Relaxed structures from a DFT study of these cases:
- tetrakis(dimethylamido)hafnium adsorbed on a full inhibitor layer of methanesulfonic acid (bound by MeSO3H → CH3SO3* + ½ H2; 6.1 per nm²) on bare W(110)
- the reaction Hf(NMe2)4 → C8H23HfN4* + H* (by C-H scission; Hf(NMe2)4 = tetrakis(dimethylamido)hafnium) at a full inhibitor layer of methanesulfonic acid (bound by MeSO3H → CH3SO3* + ½ H2; 6.1 per nm²) on bare W(110)
- the reaction Hf(NMe2)4 → Hf(NMe2)3* + NMe2* (Hf(NMe2)4 = tetrakis(dimethylamido)hafnium) at a full inhibitor layer of methanesulfonic acid (bound by MeSO3H → CH3SO3* + ½ H2; 6.1 per nm²) on bare W(110)
- the reaction [CH3O3S]* + Hf(NMe2)4 → NMe2* + [CH3O3S]Hf(NMe2)3* (Hf(NMe2)4 = tetrakis(dimethylamido)hafnium) at a full inhibitor layer of methanesulfonic acid (bound by MeSO3H → CH3SO3* + ½ H2; 6.1 per nm²) on bare W(110)
- tetrakis(dimethylamido)hafnium adsorbed on a full inhibitor layer of methanesulfonic acid (bound by MeSO3H → CH3SO3* + ½ H2; 6.1 per nm²), less one molecule per cell, on bare W(110)
- the reaction Hf(NMe2)4 → C8H23HfN4* + H* (by C-H scission; Hf(NMe2)4 = tetrakis(dimethylamido)hafnium) at a full inhibitor layer of methanesulfonic acid (bound by MeSO3H → CH3SO3* + ½ H2; 6.1 per nm²), less one molecule per cell, on bare W(110)
- the reaction [CH3O3S]* + Hf(NMe2)4 → NMe2* + [CH3O3S]Hf(NMe2)3* (Hf(NMe2)4 = tetrakis(dimethylamido)hafnium) at a full inhibitor layer of methanesulfonic acid (bound by MeSO3H → CH3SO3* + ½ H2; 6.1 per nm²), less one molecule per cell, on bare W(110)
- the reaction Hf(NMe2)4 → Hf(NMe2)3* + NMe2* (Hf(NMe2)4 = tetrakis(dimethylamido)hafnium) at a full inhibitor layer of methanesulfonic acid (bound by MeSO3H → CH3SO3* + ½ H2; 6.1 per nm²), less one molecule per cell, on bare W(110)

They can include metastable forms and reference structures, such as a clean host or a free molecule. Learned potentials proposed many of the starting structures, and made any amorphous part.

A slab (C17H51HfN4O27S9W84), relaxed in r2SCAN+rVV10 with the first 42 atoms held:
193
Lattice="12.9382 0 0 -5.9863 11.47 0 0 0 32.5" pbc="T T F"
W 3.862 0.273 6
W 11.586 0.819 6
W 6.373 1.365 6
W 1.159 1.912 6
W 8.883 2.458 6
W 3.669 3.004 6
W -1.545 3.55 6
W 6.179 4.096 6
W 0.965 4.643 6
W 8.69 5.189 6
W 3.476 5.735 6
W -1.738 6.281 6
W 5.986 6.827 6
W 0.772 7.374 6
W 8.497 7.92 6
W 3.283 8.466 6
W -1.931 9.012 6
W 5.793 9.558 6
W 0.579 10.104 6
W -4.635 10.651 6
W 3.09 11.197 6
W 0 0 8.235
W 7.724 0.546 8.235
W 2.51 1.092 8.235
W 10.235 1.639 8.235
W 5.021 2.185 8.235
W -0.193 2.731 8.235
W 7.531 3.277 8.235
W 2.317 3.823 8.235
W 10.042 4.37 8.235
W 4.828 4.916 8.235
W -0.386 5.462 8.235
W 7.338 6.008 8.235
W 2.124 6.554 8.235
W -3.09 7.101 8.235
W 4.635 7.647 8.235
W -0.579 8.193 8.235
W 7.145 8.739 8.235
W 1.931 9.285 8.235
W -3.283 9.832 8.235
W 4.441 10.378 8.235
W -0.772 10.924 8.235
W 3.661 2.989 10.444
W 3.468 5.735 10.446
W 3.859 0.275 10.476
W 11.59 0.816 10.466
W 6.372 1.363 10.465
W 1.165 1.909 10.472
W 8.88 2.465 10.459
W -1.549 3.558 10.472
W 6.187 4.087 10.453
W 0.955 4.648 10.466
W 8.701 5.19 10.473
W -1.74 6.289 10.484
W 5.989 6.827 10.456
W 0.761 7.386 10.486
W 8.505 7.921 10.474
W 3.276 8.469 10.461
W -1.924 9.012 10.485
W 5.79 9.559 10.455
W 0.575 10.092 10.478
W -4.623 10.662 10.464
W 3.096 11.185 10.457
W -0.004 0.007 12.643
W 7.723 0.567 12.612
W 10.253 1.596 12.617
W 5.053 2.175 12.637
W -0.198 2.744 12.644
W 2.286 3.824 12.623
W 4.801 4.861 12.587
W 7.302 6.013 12.627
W 2.15 6.591 12.625
W 4.668 7.625 12.629
W 7.15 8.753 12.626
W 7.564 3.307 12.669
W 10.055 4.375 12.71
W -0.373 5.448 12.676
W -3.137 7.114 12.678
W 1.933 9.289 12.706
W -3.272 9.891 12.652
W 4.439 10.322 12.678
W -0.788 10.894 12.667
W 2.517 1.128 12.776
W -0.591 8.196 12.779
O 7.496 0.744 14.701
O 10.514 1.328 14.699
O 5.401 2.046 14.749
O 2.111 4.003 14.729
O 4.801 4.901 14.741
O 12.703 0.151 14.806
O -0.376 2.587 14.809
O 0.004 5.297 14.846
O 6.954 6.07 14.827
O 2.161 6.428 14.806
O 4.863 7.351 14.8
O 7.324 8.736 14.787
O 2.028 9.492 14.83
O -3.423 9.817 14.844
O 4.37 10.07 14.831
O -0.65 11.091 14.826
O 2.593 1.3 14.879
O 7.687 3.49 14.872
O 10.012 4.175 14.884
O -3.523 7.38 14.881
O -0.649 8.138 14.9
S 6.105 0.826 15.204
S 11.902 1.333 15.223
S 1.431 5.215 15.232
S 5.527 6.095 15.194
S -4.209 8.642 15.246
S 8.885 3.679 15.729
S 3.169 9.894 15.705
S 2.608 1.726 16.33
H 3.199 7.636 16.339
H 8.391 5.894 16.383
S -0.585 8.183 16.397
O 9.173 2.559 16.579
H -1.047 5.847 16.58
O 2.922 11.012 16.572
O 3.681 2.638 16.664
H -2.49 6.841 16.689
O 1.308 2.166 16.789
C 3.489 8.561 16.815
H -2.259 11.136 16.763
C 6.249 0.9 16.943
C 8.592 4.966 16.898
C 5.436 5.973 16.947
O 0.766 8.053 16.896
O -1.311 9.311 16.944
C 11.696 1.2 16.959
C 1.529 5.108 16.973
C -1.458 6.76 16.994
C -4.351 8.646 17
H 4.552 8.603 17.041
H 10.809 0.578 17.077
H 7.183 1.426 17.135
H -4.001 11.12 17.095
C 2.9 0.223 17.189
H 2.519 4.71 17.193
H 5.722 4.954 17.194
H 4.401 6.139 17.232
H 5.379 1.435 17.317
H 0.794 4.37 17.285
H 8.246 7.661 17.311
H 7.84 9.394 17.258
H 0.317 11.342 17.299
H -0.343 0.776 17.387
H 11.514 2.195 17.352
H 1.344 6.103 17.373
H 6.085 6.712 17.413
H -3.373 8.881 17.42
H 7.77 4.645 17.531
H 9.502 5.015 17.49
H 2.88 8.754 17.691
H -1.36 6.794 18.079
H 3.077 0.481 18.233
H 5.824 10.039 18.231
H -1.48 4.042 18.428
H 9.408 1.269 18.838
H 0.722 2.871 18.986
H 4.291 10.356 19.043
C 5.328 10.059 19.218
H 8.056 0.245 19.323
H 7.936 2.015 19.447
H -4.973 10.673 19.414
C -1.728 3.974 19.502
C 8.612 1.156 19.586
H 10.124 3.874 19.586
H 5.322 9.02 19.594
C 0.378 2.95 20.025
H -1.437 4.937 19.952
N -1.068 2.867 20.143
N 5.986 10.958 20.131
C 7.367 10.581 20.336
H 0.759 3.893 20.447
H 0.859 2.138 20.585
H 7.456 9.537 20.678
N 9.146 1.106 20.933
Hf 11.162 1.167 21.008
H -5.101 11.211 21.097
H 7.516 0.078 21.8
C 8.115 0.99 21.937
H 7.42 1.842 21.899
H 8.557 0.962 22.934
N 11.821 1.179 22.925
H -0.302 3.102 23.055
H 5.16 10.664 23.106
C -0.421 2.206 23.667
C 5.666 11.434 23.698
H 0.58 1.871 23.982
H 6.632 11.017 24.021
H 11.05 0.135 24.603
H -0.967 2.489 24.579

A slab (C17H51HfN4O27S9W84), relaxed in r2SCAN+rVV10 with the first 42 atoms held:
193
Lattice="12.9382 0 0 -5.9863 11.47 0 0 0 32.5" pbc="T T F"
W 3.862 0.273 6
W 11.586 0.819 6
W 6.373 1.365 6
W 1.159 1.912 6
W 8.883 2.458 6
W 3.669 3.004 6
W -1.545 3.55 6
W 6.179 4.096 6
W 0.965 4.643 6
W 8.69 5.189 6
W 3.476 5.735 6
W -1.738 6.281 6
W 5.986 6.827 6
W 0.772 7.374 6
W 8.497 7.92 6
W 3.283 8.466 6
W -1.931 9.012 6
W 5.793 9.558 6
W 0.579 10.104 6
W -4.635 10.651 6
W 3.09 11.197 6
W 0 0 8.235
W 7.724 0.546 8.235
W 2.51 1.092 8.235
W 10.235 1.639 8.235
W 5.021 2.185 8.235
W -0.193 2.731 8.235
W 7.531 3.277 8.235
W 2.317 3.823 8.235
W 10.042 4.37 8.235
W 4.828 4.916 8.235
W -0.386 5.462 8.235
W 7.338 6.008 8.235
W 2.124 6.554 8.235
W -3.09 7.101 8.235
W 4.635 7.647 8.235
W -0.579 8.193 8.235
W 7.145 8.739 8.235
W 1.931 9.285 8.235
W -3.283 9.832 8.235
W 4.441 10.378 8.235
W -0.772 10.924 8.235
W 3.661 2.989 10.445
W 3.469 5.735 10.447
W 3.859 0.274 10.476
W 11.59 0.817 10.468
W 6.373 1.363 10.466
W 1.165 1.909 10.471
W 8.88 2.465 10.459
W -1.549 3.559 10.473
W 6.187 4.088 10.453
W 0.954 4.647 10.467
W 8.7 5.192 10.474
W -1.74 6.289 10.485
W 5.989 6.827 10.458
W 0.761 7.385 10.484
W 8.504 7.921 10.474
W 3.277 8.469 10.463
W -1.924 9.013 10.485
W 5.79 9.559 10.454
W 0.575 10.092 10.48
W -4.624 10.662 10.465
W 3.097 11.186 10.457
W 12.933 0.004 12.645
W 7.725 0.569 12.614
W 10.252 1.594 12.619
W 5.052 2.178 12.638
W -0.195 2.744 12.644
W 2.288 3.823 12.625
W 4.804 4.862 12.588
W 7.303 6.013 12.629
W 2.148 6.591 12.626
W 4.665 7.626 12.632
W 7.148 8.752 12.627
W 7.564 3.306 12.668
W 10.054 4.377 12.709
W -0.375 5.448 12.68
W -3.135 7.114 12.679
W 1.934 9.288 12.705
W -3.273 9.891 12.653
W 4.44 10.324 12.678
W -0.789 10.893 12.669
W 2.518 1.128 12.774
W -0.59 8.196 12.778
O 7.494 0.744 14.703
O 10.515 1.331 14.701
O 5.399 2.046 14.75
O 2.113 4.004 14.73
O 4.801 4.901 14.744
O 12.703 0.151 14.809
O -0.373 2.587 14.809
O 0.004 5.294 14.848
O 6.954 6.07 14.831
O 2.161 6.429 14.808
O 4.863 7.35 14.802
O 7.325 8.736 14.788
O 2.027 9.493 14.832
O -3.423 9.818 14.844
O 4.37 10.072 14.831
O -0.65 11.091 14.826
O 2.593 1.303 14.882
O 7.687 3.489 14.873
O 10.012 4.171 14.885
O -3.522 7.38 14.881
O -0.645 8.137 14.904
S 6.104 0.826 15.204
S 11.904 1.335 15.224
S 1.432 5.215 15.233
S 5.527 6.095 15.197
S -4.208 8.642 15.246
S 8.884 3.68 15.73
S 3.169 9.895 15.706
S 2.611 1.726 16.334
H 3.195 7.637 16.339
H 8.413 5.9 16.375
S -0.584 8.18 16.401
O 9.17 2.561 16.583
H -1.033 5.842 16.593
O 2.922 11.012 16.574
O 3.68 2.643 16.666
H -2.484 6.826 16.673
O 1.31 2.161 16.797
C 3.49 8.561 16.814
H -2.254 11.135 16.751
C 6.247 0.899 16.943
C 8.592 4.971 16.894
C 5.434 5.974 16.949
O 0.766 8.055 16.903
O -1.313 9.307 16.947
C 11.697 1.207 16.96
C 1.532 5.108 16.974
C -1.456 6.755 16.996
C -4.35 8.646 17
H 4.553 8.599 17.036
H 10.799 0.601 17.08
H 7.188 1.412 17.136
H -3.99 11.121 17.113
C 2.913 0.224 17.19
H 2.523 4.708 17.19
H 5.712 4.952 17.197
H 4.401 6.149 17.234
H 5.383 1.447 17.315
H 0.798 4.37 17.287
H 8.237 7.664 17.308
H 7.846 9.4 17.255
H 0.298 11.341 17.301
H -0.349 0.768 17.387
H 11.536 2.206 17.352
H 1.349 6.104 17.373
H 6.089 6.708 17.414
H -3.371 8.873 17.42
H 7.756 4.663 17.515
H 9.495 5.008 17.5
H 2.883 8.754 17.693
H -1.374 6.796 18.082
H 3.109 0.482 18.231
H 5.853 10.034 18.207
H -1.511 4.047 18.471
H 9.349 1.267 18.835
H 0.69 2.888 18.985
H 4.32 10.351 19.017
C 5.354 10.045 19.193
H 8.048 0.177 19.312
H -4.943 10.628 19.424
H 7.865 1.935 19.509
C -1.764 3.949 19.541
C 8.577 1.098 19.597
H 10.09 3.828 19.617
H 5.339 9.002 19.557
C 0.356 2.932 20.03
H -1.492 4.905 20.017
N 6.012 10.929 20.12
N -1.088 2.837 20.157
C 7.386 10.54 20.339
H 0.738 3.863 20.479
H 0.845 2.103 20.558
H 7.462 9.494 20.679
N 9.142 1.018 20.929
Hf 11.158 1.121 21.001
H -5.084 11.165 21.105
H 1.581 11.366 21.782
C 8.138 0.822 21.948
H 7.414 1.65 21.964
H 8.603 0.765 22.935
N 11.816 1.127 22.918
H -0.248 3.022 23.039
H 5.087 10.636 23.101
C -0.392 2.132 23.654
C 5.626 11.387 23.69
H 0.599 1.767 23.968
H 6.58 10.935 24.003
H 11.024 0.107 24.6
H -0.927 2.435 24.567

A slab (C9H27O27S9W84), relaxed in r2SCAN+rVV10 with the first 42 atoms held:
156
Lattice="12.9382 0 0 -5.9863 11.47 0 0 0 25" pbc="T T F"
W 3.862 0.273 6
W 11.586 0.819 6
W 6.373 1.365 6
W 1.159 1.912 6
W 8.883 2.458 6
W 3.669 3.004 6
W -1.545 3.55 6
W 6.179 4.096 6
W 0.965 4.643 6
W 8.69 5.189 6
W 3.476 5.735 6
W -1.738 6.281 6
W 5.986 6.827 6
W 0.772 7.374 6
W 8.497 7.92 6
W 3.283 8.466 6
W -1.931 9.012 6
W 5.793 9.558 6
W 0.579 10.104 6
W -4.635 10.651 6
W 3.09 11.197 6
W 0 0 8.235
W 7.724 0.546 8.235
W 2.51 1.092 8.235
W 10.235 1.639 8.235
W 5.021 2.185 8.235
W -0.193 2.731 8.235
W 7.531 3.277 8.235
W 2.317 3.823 8.235
W 10.042 4.37 8.235
W 4.828 4.916 8.235
W -0.386 5.462 8.235
W 7.338 6.008 8.235
W 2.124 6.554 8.235
W -3.09 7.101 8.235
W 4.635 7.647 8.235
W -0.579 8.193 8.235
W 7.145 8.739 8.235
W 1.931 9.285 8.235
W -3.283 9.832 8.235
W 4.441 10.378 8.235
W -0.772 10.924 8.235
W 3.104 11.198 10.449
W 3.869 0.272 10.476
W 11.594 0.833 10.46
W 6.375 1.364 10.479
W 1.167 1.914 10.47
W 8.878 2.47 10.463
W 3.664 2.986 10.455
W -1.536 3.56 10.461
W 6.179 4.091 10.459
W 0.959 4.641 10.473
W 8.687 5.192 10.471
W 3.472 5.737 10.465
W -1.741 6.287 10.482
W 5.975 6.837 10.476
W 0.756 7.364 10.469
W 8.497 7.919 10.472
W 3.273 8.47 10.462
W -1.923 9.007 10.478
W 5.779 9.563 10.464
W 0.579 10.087 10.475
W -4.614 10.66 10.459
W 7.722 0.549 12.643
W 10.236 1.636 12.573
W 2.271 3.799 12.629
W 4.795 4.874 12.612
W 7.273 6.025 12.643
W 2.149 6.595 12.644
W 7.149 8.744 12.637
W 1.944 9.285 12.589
W -3.256 9.869 12.645
W 4.42 10.389 12.641
W -5.921 11.459 12.585
W 5.066 2.174 12.67
W -0.226 2.714 12.674
W 7.553 3.3 12.682
W 10.052 4.377 12.691
W -0.369 5.421 12.671
W -3.141 7.109 12.66
W 4.641 7.702 12.702
W -0.772 10.874 12.674
W 2.538 1.114 12.795
W -0.569 8.177 12.787
O 10.513 0.416 14.477
O 2.128 3.97 14.721
O 7.509 0.608 14.756
O 2.614 1.202 14.831
O 5.444 1.995 14.786
O -0.869 2.279 14.786
O 7.683 3.519 14.79
O 9.967 4.358 14.781
O 4.772 4.97 14.784
O 0.007 5.212 14.846
O 2.145 6.394 14.799
O -3.49 7.312 14.843
O 4.831 7.422 14.84
O -0.694 8.115 14.842
O 7.371 8.696 14.784
O -3.376 9.749 14.831
O -0.671 11.051 14.81
O 6.892 11.433 14.776
O 6.927 6.104 14.857
S 11.791 0.885 15.185
S 1.439 5.174 15.239
S 5.502 6.163 15.246
S -4.161 8.573 15.239
S 6.111 0.754 15.253
S 8.952 3.596 15.589
O 9.404 2.318 16.029
S 2.475 1.648 16.289
S -0.492 8.215 16.345
O 1.14 2.121 16.572
H 8.307 5.572 16.599
H -0.882 5.862 16.638
O 3.553 2.516 16.687
O 0.91 8.167 16.673
H -2.341 6.819 16.761
C 11.53 0.728 16.903
O -1.237 9.324 16.898
H -2.462 11.061 16.853
C 6.232 0.78 16.981
C 8.646 4.611 16.971
C 1.566 5.08 16.978
C 5.418 6.137 16.995
C -1.292 6.783 17.028
C -4.279 8.521 16.993
H -4.241 11.045 16.958
H 10.695 0.045 17.055
C 2.643 0.142 17.172
H 2.556 4.666 17.173
H 12.465 0.375 17.327
H 6.996 1.506 17.27
H 11.252 1.695 17.324
H 0.821 4.369 17.329
H 5.749 5.159 17.339
H 4.377 6.315 17.259
H 8.401 7.501 17.267
H 7.868 9.203 17.294
H 0.546 11.25 17.294
H 5.265 1.073 17.38
H 1.432 6.088 17.367
H 6.041 6.938 17.386
H -3.312 8.808 17.406
H 9.588 4.659 17.516
H 7.941 4.083 17.62
H -1.161 6.858 18.107
H 2.69 0.404 18.228
O 9.183 0.572 18.812
O 10.212 2.794 18.925
O 7.775 2.562 18.966
S 9.072 1.945 19.29
C 9.101 1.849 21.069
H 8.265 1.233 21.394
H 10.045 1.4 21.372
H 9.012 2.855 21.474

A slab (C17H51HfN4O27S9W84), relaxed in r2SCAN+rVV10 with the first 42 atoms held:
193
Lattice="12.9382 0 0 -5.9863 11.47 0 0 0 32.5" pbc="T T F"
W 3.862 0.273 6
W 11.586 0.819 6
W 6.373 1.365 6
W 1.159 1.912 6
W 8.883 2.458 6
W 3.669 3.004 6
W -1.545 3.55 6
W 6.179 4.096 6
W 0.965 4.643 6
W 8.69 5.189 6
W 3.476 5.735 6
W -1.738 6.281 6
W 5.986 6.827 6
W 0.772 7.374 6
W 8.497 7.92 6
W 3.283 8.466 6
W -1.931 9.012 6
W 5.793 9.558 6
W 0.579 10.104 6
W -4.635 10.651 6
W 3.09 11.197 6
W 0 0 8.235
W 7.724 0.546 8.235
W 2.51 1.092 8.235
W 10.235 1.639 8.235
W 5.021 2.185 8.235
W -0.193 2.731 8.235
W 7.531 3.277 8.235
W 2.317 3.823 8.235
W 10.042 4.37 8.235
W 4.828 4.916 8.235
W -0.386 5.462 8.235
W 7.338 6.008 8.235
W 2.124 6.554 8.235
W -3.09 7.101 8.235
W 4.635 7.647 8.235
W -0.579 8.193 8.235
W 7.145 8.739 8.235
W 1.931 9.285 8.235
W -3.283 9.832 8.235
W 4.441 10.378 8.235
W -0.772 10.924 8.235
W 3.665 2.984 10.45
W 3.106 11.205 10.44
W 3.867 0.269 10.478
W 11.603 0.837 10.451
W 6.381 1.36 10.475
W 1.171 1.906 10.472
W 8.879 2.47 10.464
W -1.551 3.561 10.471
W 6.185 4.091 10.459
W 0.954 4.64 10.468
W 8.69 5.195 10.48
W 3.47 5.732 10.454
W -1.748 6.287 10.49
W 5.978 6.833 10.478
W 0.75 7.363 10.468
W 8.495 7.922 10.483
W 3.268 8.458 10.458
W -1.925 9.009 10.487
W 5.79 9.564 10.459
W 0.576 10.086 10.474
W -4.621 10.662 10.473
W 7.745 0.548 12.642
W 10.251 1.595 12.611
W 5.065 2.159 12.643
W -0.206 2.735 12.648
W 2.281 3.803 12.628
W 4.793 4.871 12.598
W 7.282 6.027 12.65
W 2.138 6.564 12.628
W 1.923 9.258 12.596
W 4.44 10.373 12.573
W 6.946 11.469 12.642
W 7.56 3.308 12.671
W 10.053 4.375 12.721
W -0.378 5.43 12.684
W -3.148 7.1 12.682
W 4.647 7.645 12.701
W 7.149 8.756 12.654
W -3.258 9.888 12.653
W -0.763 10.886 12.674
W 2.534 1.118 12.794
W -0.562 8.192 12.768
H 3.593 9.137 13.685
O 10.491 1.183 14.728
O 5.45 2.031 14.744
O 2.101 3.971 14.726
O 7.523 0.645 14.785
O -0.437 2.558 14.797
O 4.77 4.903 14.752
O 2.179 6.395 14.796
O 7.383 8.725 14.819
O -3.359 9.793 14.848
O -0.657 11.081 14.841
O 12.698 0.118 14.872
O 2.599 1.265 14.881
O 7.668 3.496 14.861
O 10.012 4.113 14.882
O 0.011 5.279 14.855
O 6.91 6.077 14.877
O -3.475 7.35 14.891
O 4.809 7.352 14.886
O -0.704 8.175 14.887
S 6.112 0.803 15.237
S 11.881 1.3 15.249
S 1.443 5.194 15.232
S 5.484 6.089 15.252
S -4.143 8.62 15.26
H 3.258 10.077 15.599
S 8.867 3.646 15.721
H 5.3 9.534 16.014
S 2.618 1.718 16.331
H 8.489 5.877 16.362
S -0.434 8.238 16.359
O 9.121 2.502 16.551
O 3.685 2.648 16.624
H -0.952 5.905 16.567
O 0.982 8.141 16.648
C 3.015 10.144 16.66
O 1.315 2.157 16.779
H -2.27 11.116 16.756
C 8.616 4.942 16.888
H -2.31 6.958 16.938
C 6.187 0.922 16.975
C 11.693 1.333 16.997
C 1.568 5.104 16.972
C 5.361 5.94 17
C -4.244 8.631 17.013
O -1.106 9.356 16.995
H 2.011 10.401 16.957
C -1.244 6.82 17.065
C 5.231 9.548 17.102
C 2.931 0.233 17.22
H 10.778 0.799 17.232
H 7.141 1.392 17.209
H 2.562 4.705 17.175
H 5.449 4.879 17.234
H -3.99 11.153 17.21
H 5.349 1.536 17.296
H 11.583 2.376 17.277
H 0.835 4.382 17.323
H 4.374 6.304 17.278
H 8.345 7.655 17.344
H 7.967 9.388 17.288
H 1.418 6.11 17.355
H -3.257 8.866 17.41
H 0.141 11.387 17.385
H -0.357 0.917 17.453
H 7.754 4.676 17.496
H 9.512 4.941 17.507
H 6.133 6.528 17.489
H 5.484 8.57 17.508
H 5.947 10.253 17.519
N 3.891 9.914 17.558
H -0.979 6.816 18.123
H 3.191 0.517 18.24
H 2.827 7.564 18.575
H 8.851 1.271 18.82
O 1.507 10.441 18.997
H 7.387 10.035 19.248
H -0.926 9.18 19.542
H 9.916 2.427 19.612
C 2.761 7.15 19.592
H 6.688 7.782 19.565
H 3.494 6.324 19.673
H 1.762 6.682 19.664
C 9.28 1.544 19.787
Hf 3.537 10.007 19.825
H 6.365 11.381 19.814
C 6.683 10.363 20.036
N 5.543 9.474 20.143
O 5.837 0.335 20.192
N 10.057 0.455 20.348
S 0.719 10.665 20.262
H 8.453 1.855 20.446
C 6.044 8.14 20.395
C -0.285 9.222 20.422
H 5.23 7.43 20.526
H 0.381 8.363 20.473
N 2.946 8.18 20.579
H 7.272 10.378 20.966
H 6.677 8.107 21.294
H -0.869 9.321 21.335
O 1.717 10.653 21.344
H 11.302 1.692 21.525
C 10.617 0.836 21.624
C 2.798 7.696 21.925
H 11.178 0.007 22.059
H 1.812 7.23 22.09
H 3.552 6.934 22.181
H 9.832 1.129 22.339
H 2.894 8.519 22.636

A slab (C17H51HfN4O27S9W84), relaxed in r2SCAN+rVV10 with the first 42 atoms held:
193
Lattice="12.9382 0 0 -5.9863 11.47 0 0 0 32.5" pbc="T T F"
W 3.862 0.273 6
W 11.586 0.819 6
W 6.373 1.365 6
W 1.159 1.912 6
W 8.883 2.458 6
W 3.669 3.004 6
W -1.545 3.55 6
W 6.179 4.096 6
W 0.965 4.643 6
W 8.69 5.189 6
W 3.476 5.735 6
W -1.738 6.281 6
W 5.986 6.827 6
W 0.772 7.374 6
W 8.497 7.92 6
W 3.283 8.466 6
W -1.931 9.012 6
W 5.793 9.558 6
W 0.579 10.104 6
W -4.635 10.651 6
W 3.09 11.197 6
W 0 0 8.235
W 7.724 0.546 8.235
W 2.51 1.092 8.235
W 10.235 1.639 8.235
W 5.021 2.185 8.235
W -0.193 2.731 8.235
W 7.531 3.277 8.235
W 2.317 3.823 8.235
W 10.042 4.37 8.235
W 4.828 4.916 8.235
W -0.386 5.462 8.235
W 7.338 6.008 8.235
W 2.124 6.554 8.235
W -3.09 7.101 8.235
W 4.635 7.647 8.235
W -0.579 8.193 8.235
W 7.145 8.739 8.235
W 1.931 9.285 8.235
W -3.283 9.832 8.235
W 4.441 10.378 8.235
W -0.772 10.924 8.235
W 11.603 0.837 10.447
W 3.105 11.204 10.44
W 3.868 0.27 10.478
W 6.38 1.361 10.475
W 1.172 1.907 10.471
W 8.879 2.472 10.465
W 3.667 2.985 10.451
W -1.55 3.561 10.471
W 6.183 4.092 10.463
W 0.955 4.64 10.469
W 8.69 5.193 10.48
W 3.47 5.732 10.458
W -1.749 6.285 10.49
W 5.976 6.832 10.478
W 0.75 7.363 10.468
W 8.495 7.919 10.481
W 3.267 8.459 10.459
W -1.925 9.008 10.487
W 5.788 9.563 10.456
W 0.576 10.087 10.472
W -4.619 10.661 10.467
W 7.744 0.548 12.635
W 10.254 1.596 12.605
W 5.068 2.158 12.647
W -0.203 2.732 12.648
W 2.284 3.803 12.63
W 4.792 4.873 12.61
W 2.139 6.565 12.631
W 7.145 8.755 12.643
W 1.924 9.258 12.6
W -3.261 9.888 12.65
W 4.433 10.373 12.576
W 6.949 11.466 12.625
W 7.564 3.307 12.678
W 10.056 4.374 12.725
W -0.378 5.426 12.684
W 7.28 6.026 12.654
W -3.153 7.099 12.682
W 4.645 7.649 12.701
W -0.763 10.883 12.671
W 2.537 1.119 12.791
W -0.564 8.191 12.756
H 3.568 9.179 13.718
O 10.496 1.148 14.721
O 5.464 2.016 14.748
O 2.101 3.967 14.728
O 12.708 0.079 14.826
O 7.536 0.629 14.777
O -0.429 2.524 14.81
O 4.768 4.935 14.78
O 2.18 6.393 14.804
O 7.357 8.74 14.804
O -3.381 9.803 14.85
O -0.647 11.066 14.844
O 2.594 1.266 14.879
O 7.688 3.472 14.871
O 10.029 4.097 14.877
O 0.013 5.275 14.859
O 6.91 6.093 14.868
O -3.501 7.365 14.894
O 4.817 7.388 14.872
O -0.734 8.164 14.891
S 6.127 0.787 15.232
S 11.892 1.254 15.226
S 1.445 5.19 15.237
S 5.487 6.126 15.258
S -4.174 8.634 15.254
S 8.886 3.641 15.729
S 2.644 1.718 16.328
H 8.455 5.863 16.319
S -0.498 8.182 16.36
H -1.061 5.861 16.512
O 9.161 2.502 16.567
O 3.714 2.646 16.605
H 3.118 11.226 16.602
O 0.912 8.038 16.68
H 2.554 9.543 16.739
H -2.228 11.12 16.733
O 1.349 2.152 16.804
C 8.626 4.949 16.87
H -2.403 6.934 16.903
C 6.216 0.9 16.971
C 11.748 1.203 16.967
C 1.567 5.078 16.978
C 5.386 6.059 17.009
C -1.342 6.771 17.031
C -4.303 8.644 17.01
O -1.129 9.31 17.022
C 2.974 0.23 17.206
H 10.964 0.489 17.192
H 7.176 1.356 17.205
H 2.557 4.666 17.176
C 3.166 10.315 17.206
H -3.94 11.139 17.199
H 5.397 1.535 17.303
H 11.465 2.197 17.296
H 0.827 4.355 17.311
H 5.627 5.049 17.34
H 4.357 6.31 17.261
H 8.295 7.661 17.327
H 7.89 9.394 17.268
H 4.207 9.986 17.251
H -0.229 0.921 17.372
H 9.546 5 17.45
H 1.419 6.078 17.377
H 6.065 6.796 17.431
H -3.326 8.887 17.426
H 0.142 11.357 17.36
H 7.805 4.658 17.522
H -1.083 6.737 18.09
H 3.239 0.514 18.225
H 1.138 9.294 18.374
N 2.705 10.623 18.56
H 9.935 3.22 18.764
H 5.731 8.976 18.922
H -5.651 10.85 18.92
O 6.694 3.57 19.029
C 1.664 10.028 18.984
H -1.323 3.659 19.148
C 10.633 3.407 19.583
O 7.912 1.58 19.704
H -0.083 0.87 19.778
C 6.79 11.255 19.817
C 5.343 9.386 19.872
N 5.409 10.833 19.9
S 6.801 2.549 20.047
H 4.319 9.027 19.994
H 1.282 10.272 19.974
H 10.288 4.307 20.12
Hf 9.694 0.514 20.168
O 5.603 1.82 20.376
N 10.709 2.259 20.455
H 5.946 8.938 20.677
H -5.564 10.895 20.68
H -0.337 2.747 21.273
H 8.337 3.818 21.309
C 7.38 3.347 21.523
C 11.577 2.497 21.588
H 7.118 0.218 21.808
H 6.637 4.09 21.804
N 3.189 11.202 21.966
H 11.635 1.611 22.226
H -1.724 3.333 22.206
H 7.489 2.601 22.307
H 5.108 10.542 22.501
C 1.838 11.228 22.502
H 1.481 10.21 22.718
C 4.099 10.587 22.912
H 3.783 9.563 23.16
H 7.776 0.317 23.448
H 4.137 11.15 23.856
